Relaxed structures: Fm-3m SrSe(100) on Pm-3m SrTiO3(100)

4 cells of SrSe(100) on 5 of SrTiO3(100), with [01-1] along [012]; the film is strained by −1.3% and −1.3% in the plane and +0.6% along its normal. The learned potential PET-MAD placed the film on the substrate, for up to three pairs of terminations. DFT then relaxed up to 6 Å on each side of the interface, with the rest of the substrate held and the rest of the film rigid, and the same atoms of each slab alone.

The interface (75 O, 24 Se, 49 Sr and 25 Ti atoms), relaxed in r2SCAN+rVV10:
173
Lattice="3.902 7.804 0 -7.804 3.902 0 0 0 50.4" pbc="T T F"
O -1.954 1.948 7.167
O -5.856 5.85 7.167
O -1.954 5.85 7.167
O 1.948 5.85 7.167
O -1.954 9.752 7.167
Sr -7.8 3.904 7.376
Sr -3.898 3.904 7.376
Sr 0.004 3.904 7.376
Sr -3.898 7.806 7.376
Sr 0.004 7.806 7.376
O -0.001 1.949 9.113
Ti -1.95 1.952 9.068
O -5.854 3.9 9.112
O -1.952 3.9 9.112
O 1.95 3.9 9.112
Ti -5.852 5.854 9.068
O -3.903 5.851 9.113
Ti -1.95 5.854 9.068
O -0.001 5.851 9.113
Ti 1.952 5.854 9.068
O -1.952 7.802 9.112
O 1.95 7.802 9.112
O -3.903 9.753 9.113
Ti -1.95 9.756 9.068
O -0.001 9.753 9.113
O -1.952 1.949 11.079
Sr -7.802 3.903 11.121
Sr -3.9 3.903 11.121
Sr 0.002 3.903 11.121
O -5.854 5.851 11.079
O -1.952 5.851 11.079
O 1.95 5.851 11.079
Sr -3.9 7.805 11.121
Sr 0.002 7.805 11.121
O -1.952 9.753 11.079
O -3.902 1.951 13.014
Ti -1.951 1.951 13.014
O 0 1.951 13.014
O -5.853 3.902 13.014
O -1.951 3.902 13.014
O 1.951 3.902 13.014
Ti -5.853 5.853 13.014
O -3.902 5.853 13.014
Ti -1.951 5.853 13.014
O 0 5.853 13.014
Ti 1.951 5.853 13.014
O -1.951 7.804 13.014
O 1.951 7.804 13.014
O -3.902 9.755 13.014
Ti -1.951 9.755 13.014
Sr 0 0 14.965
O -1.951 1.951 14.965
Sr -3.902 3.902 14.965
Sr 0 3.902 14.965
O -5.853 5.853 14.965
O -1.951 5.853 14.965
O 1.951 5.853 14.965
Sr -3.902 7.804 14.965
Sr 0 7.804 14.965
O -1.951 9.755 14.965
O -3.902 1.951 16.916
Ti -1.951 1.951 16.916
O 0 1.951 16.916
O -5.853 3.902 16.916
O -1.951 3.902 16.916
O 1.951 3.902 16.916
Ti -5.853 5.853 16.916
O -3.902 5.853 16.916
Ti -1.951 5.853 16.916
O 0 5.853 16.916
Ti 1.951 5.853 16.916
O -1.951 7.804 16.916
O 1.951 7.804 16.916
O -3.902 9.755 16.916
Ti -1.951 9.755 16.916
Sr 0 0 18.867
O -1.951 1.951 18.867
Sr -3.902 3.902 18.867
Sr 0 3.902 18.867
O -5.853 5.853 18.867
O -1.951 5.853 18.867
O 1.951 5.853 18.867
Sr -3.902 7.804 18.867
Sr 0 7.804 18.867
O -1.951 9.755 18.867
Ti -5.883 5.875 20.747
O -5.848 7.806 20.742
O 0.006 1.93 20.813
Ti -1.973 1.961 20.82
O -5.835 3.891 20.827
O -1.928 3.884 20.798
O -3.885 5.833 20.764
Ti -1.99 5.878 20.805
Ti 1.919 5.851 20.824
O -1.939 7.783 20.833
O -3.883 9.745 20.809
O 0.008 9.744 20.819
Ti -1.979 9.781 20.818
O 0.018 5.846 20.852
O 1.963 7.797 20.852
O -5.789 5.954 22.641
O -1.976 1.995 22.824
Sr -3.879 3.893 22.78
Sr -0.066 3.924 22.809
O -1.983 5.752 22.78
O 2.045 5.781 22.803
O -1.952 9.704 22.798
Sr -0.009 7.842 22.856
Sr 3.804 7.767 22.86
Sr -3.897 7.888 22.858
O -5.804 3.926 24.438
Ti -5.889 5.897 24.413
O 0.06 1.909 24.51
O -3.913 5.807 24.574
O -0.035 5.812 24.589
Ti 1.767 5.818 24.719
Ti -2.089 5.964 24.653
O -5.801 7.732 24.664
O 1.915 7.666 24.737
O -1.864 7.763 24.672
Ti -1.946 9.915 24.692
Ti -1.928 1.994 24.755
O 0.078 9.625 24.81
O -1.935 3.836 25.01
O -3.756 9.755 24.994
Sr -0.067 7.991 26.969
Se -1.095 1.261 27.46
Se -5.039 3.082 27.5
Se 1.012 5.151 27.498
Sr -2.037 4.069 27.598
Se -2.918 6.912 27.552
Sr -3.948 9.943 27.558
Sr -5.898 6.102 27.698
Sr -1.079 1.15 30.644
Sr -4.937 3.066 30.644
Se -0.055 7.992 30.627
Se -2.005 4.077 30.679
Sr 0.914 5.113 30.654
Se -5.919 6.043 30.666
Sr -2.936 7.014 30.657
Se -3.962 9.938 30.668
Se -1.034 1.155 33.785
Se -4.936 3.106 33.785
Sr -2.009 4.081 33.785
Se 0.917 5.057 33.785
Sr -5.911 6.032 33.785
Se -2.984 7.008 33.785
Sr -0.058 7.983 33.785
Sr -3.96 9.934 33.785
Sr -1.034 1.155 36.93
Sr -4.936 3.106 36.93
Se -2.009 4.081 36.93
Sr 0.917 5.057 36.93
Se -5.911 6.032 36.93
Sr -2.984 7.008 36.93
Se -0.058 7.983 36.93
Se -3.96 9.934 36.93
Se -1.033 1.159 40.05
Se -4.935 3.11 40.05
Sr -2.006 4.085 40.076
Se 0.918 5.061 40.05
Sr -5.908 6.037 40.076
Se -2.984 7.012 40.05
Sr -0.055 7.987 40.076
Sr -3.957 9.938 40.076
Sr -1.034 1.158 43.125
Sr -4.936 3.109 43.125
Sr 0.917 5.06 43.125
Sr -2.985 7.011 43.125
Se -2.01 4.085 43.209
Se -5.912 6.036 43.209
Se -0.058 7.987 43.209
Se -3.961 9.938 43.209

The strained slab of Fm-3m SrSe(100) alone (24 Se and 24 Sr atoms), relaxed in r2SCAN+rVV10:
48
Lattice="3.902 7.804 0 -7.804 3.902 0 0 0 28.8" pbc="T T F"
Se -1.032 1.121 6.551
Se -4.935 3.071 6.55
Sr -2.008 4.047 6.632
Se 0.919 5.023 6.552
Sr -5.91 5.997 6.633
Se -2.984 6.973 6.552
Sr -0.055 7.949 6.633
Sr -3.959 9.898 6.633
Sr -1.032 1.119 9.679
Sr -4.935 3.069 9.68
Se -2.009 4.046 9.706
Sr 0.918 5.02 9.679
Se -5.912 5.997 9.706
Sr -2.983 6.971 9.68
Se -0.057 7.949 9.707
Se -3.96 9.898 9.706
Se -1.032 1.117 12.826
Se -4.934 3.068 12.826
Sr -2.007 4.043 12.826
Se 0.919 5.019 12.826
Sr -5.909 5.994 12.826
Se -2.983 6.97 12.826
Sr -0.056 7.945 12.826
Sr -3.958 9.896 12.826
Sr -1.032 1.117 15.971
Sr -4.934 3.068 15.971
Se -2.007 4.043 15.971
Sr 0.919 5.019 15.971
Se -5.909 5.994 15.971
Sr -2.983 6.97 15.971
Se -0.056 7.945 15.971
Se -3.958 9.896 15.971
Se -1.031 1.121 19.091
Se -4.933 3.072 19.091
Sr -2.004 4.047 19.117
Se 0.919 5.023 19.091
Sr -5.906 5.998 19.117
Se -2.982 6.974 19.091
Sr -0.053 7.949 19.117
Sr -3.955 9.9 19.117
Sr -1.032 1.12 22.166
Sr -4.934 3.071 22.166
Se -2.008 4.047 22.25
Sr 0.919 5.022 22.166
Se -5.91 5.998 22.25
Sr -2.983 6.973 22.166
Se -0.057 7.949 22.25
Se -3.959 9.9 22.25

The interface (75 O, 24 Se, 49 Sr and 25 Ti atoms), relaxed in r2SCAN+rVV10:
173
Lattice="3.902 7.804 0 -7.804 3.902 0 0 0 50.4" pbc="T T F"
O -3.856 1.979 7.09
O 0.046 1.979 7.09
O -5.815 3.936 7.084
O -1.913 3.936 7.084
O -3.856 5.881 7.09
O 0.046 5.881 7.09
O -5.815 7.838 7.084
O -1.913 7.838 7.084
O 1.989 7.838 7.084
O -3.856 9.783 7.09
Ti -2.012 1.905 7.178
Ti -5.914 5.807 7.178
Ti -2.012 5.807 7.178
Ti 1.89 5.807 7.178
Ti -2.012 9.709 7.178
Sr -3.937 3.886 8.918
Sr -0.035 3.886 8.918
Sr -3.937 7.788 8.918
Sr -0.035 7.788 8.918
Sr 3.867 7.788 8.918
O -1.932 1.957 9.019
O -5.834 5.859 9.019
O -1.932 5.859 9.019
O 1.97 5.859 9.019
O -1.932 9.761 9.019
Ti -1.994 1.948 10.986
O -3.88 1.952 10.969
O 0.022 1.952 10.969
O -5.825 3.902 10.97
O -1.923 3.902 10.97
Ti -5.896 5.85 10.986
Ti -1.994 5.85 10.986
Ti 1.908 5.85 10.986
O -3.88 5.854 10.969
O 0.022 5.854 10.969
O -5.825 7.804 10.97
O -1.923 7.804 10.97
O 1.979 7.804 10.97
O -3.88 9.755 10.969
Ti -1.994 9.752 10.986
Sr 0 0 12.908
O -1.951 1.951 12.908
Sr -3.902 3.902 12.908
Sr 0 3.902 12.908
O -5.853 5.853 12.908
O -1.951 5.853 12.908
O 1.951 5.853 12.908
Sr -3.902 7.804 12.908
Sr 0 7.804 12.908
O -1.951 9.755 12.908
O -3.902 1.951 14.859
Ti -1.951 1.951 14.859
O 0 1.951 14.859
O -5.853 3.902 14.859
O -1.951 3.902 14.859
O 1.951 3.902 14.859
Ti -5.853 5.853 14.859
O -3.902 5.853 14.859
Ti -1.951 5.853 14.859
O 0 5.853 14.859
Ti 1.951 5.853 14.859
O -1.951 7.804 14.859
O 1.951 7.804 14.859
O -3.902 9.755 14.859
Ti -1.951 9.755 14.859
Sr 0 0 16.81
O -1.951 1.951 16.81
Sr -3.902 3.902 16.81
Sr 0 3.902 16.81
O -5.853 5.853 16.81
O -1.951 5.853 16.81
O 1.951 5.853 16.81
Sr -3.902 7.804 16.81
Sr 0 7.804 16.81
O -1.951 9.755 16.81
O -3.902 1.951 18.761
Ti -1.951 1.951 18.761
O 0 1.951 18.761
O -5.853 3.902 18.761
O -1.951 3.902 18.761
O 1.951 3.902 18.761
Ti -5.853 5.853 18.761
O -3.902 5.853 18.761
Ti -1.951 5.853 18.761
O 0 5.853 18.761
Ti 1.951 5.853 18.761
O -1.951 7.804 18.761
O 1.951 7.804 18.761
O -3.902 9.755 18.761
Ti -1.951 9.755 18.761
Sr -0.001 0 20.658
O -1.929 1.959 20.695
Sr -3.926 3.893 20.663
Sr 0.007 3.878 20.663
O -5.847 5.835 20.694
O 1.943 5.873 20.69
Sr -3.911 7.825 20.662
Sr 0.022 7.812 20.663
O -1.968 9.749 20.69
O -1.949 5.852 20.75
O -3.904 1.953 22.533
O 1.951 3.901 22.532
Ti -1.995 1.943 22.715
O -0.026 1.95 22.689
O -5.855 3.93 22.674
O -1.965 3.914 22.719
Ti -1.952 5.848 22.675
O -0.01 5.835 22.716
Ti 1.956 5.81 22.706
Ti -5.862 5.889 22.715
O -3.885 5.869 22.719
O -1.931 7.79 22.718
O 1.951 7.781 22.675
O -3.876 9.756 22.66
Ti -1.916 9.761 22.707
Sr 3.891 7.793 24.32
Sr -0.055 3.859 24.445
Sr -3.948 3.961 24.446
Sr 0.037 7.74 24.438
Sr -3.835 7.844 24.439
O -2.131 1.894 24.59
O 2.026 5.697 24.577
O -5.897 6.021 24.589
O -1.808 9.82 24.578
O -1.935 5.846 24.819
Sr -1.903 5.824 27.327
Se -0.855 2.9 27.621
Se -4.81 4.779 27.625
Se 1.022 6.853 27.619
Se -2.928 8.732 27.622
Sr -3.827 1.918 27.69
Sr -5.799 7.762 27.692
Sr -3.838 11.663 27.923
Sr -0.922 2.928 30.77
Sr -4.778 4.846 30.771
Se -1.892 5.815 30.751
Sr 0.996 6.784 30.767
Se -5.793 7.766 30.772
Sr -2.859 8.702 30.768
Se 0.061 9.718 30.772
Se -3.842 11.668 30.853
Se -0.915 2.889 33.911
Se -4.817 4.84 33.911
Sr -1.89 5.815 33.911
Se 1.036 6.791 33.911
Sr -5.792 7.766 33.911
Se -2.866 8.742 33.911
Sr 0.061 9.717 33.911
Sr -3.841 11.668 33.911
Sr -0.915 2.889 37.057
Sr -4.817 4.84 37.057
Se -1.89 5.815 37.057
Sr 1.036 6.791 37.057
Se -5.792 7.766 37.057
Sr -2.866 8.742 37.057
Se 0.061 9.717 37.057
Se -3.841 11.668 37.057
Se -0.915 2.893 40.177
Se -4.817 4.844 40.177
Sr -1.887 5.819 40.203
Se 1.036 6.795 40.177
Sr -5.789 7.77 40.203
Se -2.866 8.746 40.177
Sr 0.064 9.721 40.203
Sr -3.838 11.672 40.203
Sr -0.915 2.892 43.252
Sr -4.817 4.843 43.252
Se -1.891 5.819 43.335
Sr 1.036 6.794 43.252
Se -5.793 7.77 43.335
Sr -2.866 8.745 43.252
Se 0.06 9.721 43.335
Se -3.842 11.672 43.335
